Relaxed structures: InAs/Zn0.5Cd0.5Se0.6875Te0.3125 on InAs(110)

Each layer is strained to the substrate's lattice, and an alloy is one quasirandom cell.

Bulk Zn0.5Cd0.5Se0.6875Te0.3125, strained in its (110) plane (8 Cd, 11 Se, 5 Te and 8 Zn atoms), relaxed in r2SCAN+rVV10:
32
Lattice="8.6069 0 0 0 12.172 0 0 0 8.3988" pbc="T T T"
Se 2.045 4.515 0.933
Zn 0.146 0.016 1.034
Zn 4.152 0.028 1.022
Zn 0.029 5.977 1.009
Te 6.447 10.868 0.974
Se 6.558 4.624 1.051
Cd 4.268 6.051 1.072
Se 2.157 10.734 1.069
Se 4.262 1.405 3.041
Cd 6.507 2.815 3.001
Cd 2.111 2.962 3.101
Te 0.135 7.617 3.061
Se 4.145 7.768 3.129
Zn 2.185 9.282 3.118
Se 0.057 1.284 3.157
Cd 6.406 9.17 3.209
Te 6.4 4.471 5.231
Cd 4.137 6.118 5.2
Se 2.058 10.638 5.238
Cd 0.125 5.985 5.304
Se 6.58 10.789 5.328
Zn 0.075 12.133 5.279
Cd 4.268 12.157 5.298
Se 2.176 4.341 5.362
Te 4.29 7.888 7.343
Zn 6.508 9.307 7.278
Se 0.162 1.4 7.354
Zn 2.122 2.95 7.395
Te 0.021 7.751 7.445
Zn 2.11 9.359 7.387
Se 4.148 1.525 7.477
Cd 6.492 2.827 7.48

A superlattice of the two layers (32 As, 16 Cd, 32 In, 22 Se, 10 Te and 16 Zn atoms), relaxed in r2SCAN:
128
Lattice="8.6069 0 0 0 12.172 0 0 0 34.0114" pbc="T T T"
As 2.142 4.485 0.957
As 2.15 10.662 0.998
As 6.457 10.705 1.006
As 6.461 4.558 1.103
In 0.022 12.171 1.117
In 0.023 6.02 1.225
In 4.28 6.016 1.168
In 4.282 12.161 1.171
As 8.605 1.583 3.22
In 2.152 3.103 3.2
As 4.299 7.641 3.236
In 2.151 9.175 3.18
In 6.452 9.183 3.164
As 4.301 1.58 3.259
In 6.451 3.105 3.275
As 0 7.653 3.272
As 6.45 10.678 5.349
In 4.298 0.033 5.392
In 8.603 0.034 5.364
As 2.148 4.608 5.371
As 6.451 4.613 5.429
In 4.298 6.136 5.4
In 8.605 6.134 5.422
As 2.148 10.679 5.361
As 8.604 1.548 7.533
As 4.297 1.553 7.549
In 2.146 3.078 7.523
As 4.297 7.657 7.546
In 2.146 9.18 7.536
In 6.452 9.174 7.516
In 6.451 3.073 7.562
As 8.605 7.655 7.563
In 4.296 0.039 9.708
In 8.605 0.042 9.704
As 2.148 4.593 9.684
As 6.45 4.599 9.71
In 4.296 6.123 9.689
In 8.605 6.12 9.703
As 2.147 10.687 9.705
As 6.451 10.695 9.669
In 2.151 3.067 11.838
As 4.304 7.642 11.84
As 8.601 7.646 11.848
In 6.452 9.175 11.817
As 4.301 1.543 11.873
As 8.602 1.55 11.872
In 6.45 3.074 11.859
In 2.149 9.166 11.865
As 2.147 4.6 13.981
As 6.456 4.586 14.017
In -0.001 6.127 14
In 4.3 6.119 13.994
As 2.144 10.695 14.027
As 6.461 10.695 13.968
In 4.302 0.048 14.057
In 0 0.056 14.058
In 6.48 9.053 16.017
In 2.139 3.013 16.071
In 6.471 2.973 16.103
As 4.295 7.628 16.135
In 2.13 9.102 16.12
As 4.28 1.513 16.25
As 0.012 7.542 16.206
As 0.027 1.476 16.285
Zn 0.022 6.012 18.101
Zn 4.164 0.034 18.179
Se 6.561 4.596 18.225
Cd 4.295 6.1 18.235
Te 6.442 10.807 18.235
Zn 0.134 0.016 18.251
Se 2.059 4.569 18.258
Se 2.163 10.707 18.32
Se 4.263 1.357 20.244
Cd 6.508 2.766 20.177
Te 0.133 7.593 20.216
Cd 2.109 2.906 20.35
Se 0.05 1.232 20.406
Se 4.147 7.739 20.351
Zn 2.189 9.243 20.359
Cd 6.407 9.118 20.482
Te 6.401 4.441 22.395
Cd 4.132 6.08 22.412
Cd 0.118 5.967 22.471
Se 2.059 10.605 22.46
Zn 0.07 12.088 22.517
Cd 4.268 12.124 22.509
Se 2.164 4.315 22.586
Se 6.575 10.753 22.573
Zn 6.508 9.268 24.516
Se 0.157 1.37 24.57
Zn 2.115 2.918 24.611
Te 0.022 7.711 24.636
Te 4.292 7.848 24.552
Zn 2.113 9.316 24.59
Se 4.149 1.504 24.674
Cd 6.493 2.807 24.651
Se 2.048 4.487 26.537
Zn 4.156 0.008 26.612
Se 6.56 4.589 26.629
Zn 0.029 5.94 26.601
Te 6.443 10.832 26.599
Zn 0.144 12.139 26.627
Cd 4.276 6.016 26.676
Se 2.165 10.703 26.652
Se 4.263 1.388 28.621
Cd 6.515 2.784 28.58
Se 0.059 1.249 28.736
Cd 2.109 2.936 28.7
Te 0.144 7.585 28.651
Se 4.156 7.733 28.733
Zn 2.198 9.24 28.684
Cd 6.415 9.133 28.836
Te 6.404 4.455 30.796
Cd 4.141 6.087 30.8
Se 2.069 10.597 30.787
Zn 0.072 12.079 30.835
Cd 0.121 5.961 30.905
Cd 4.273 12.115 30.851
Se 2.175 4.323 30.956
Se 6.574 10.743 30.967
Se 0.145 1.433 32.843
Se 4.179 1.523 33.002
Zn 2.139 2.976 33.029
Te 0.016 7.791 33.014
Te 4.311 7.836 32.972
Zn 2.146 9.362 32.958
Zn 6.491 9.367 33.003
Cd 6.494 2.896 33.105
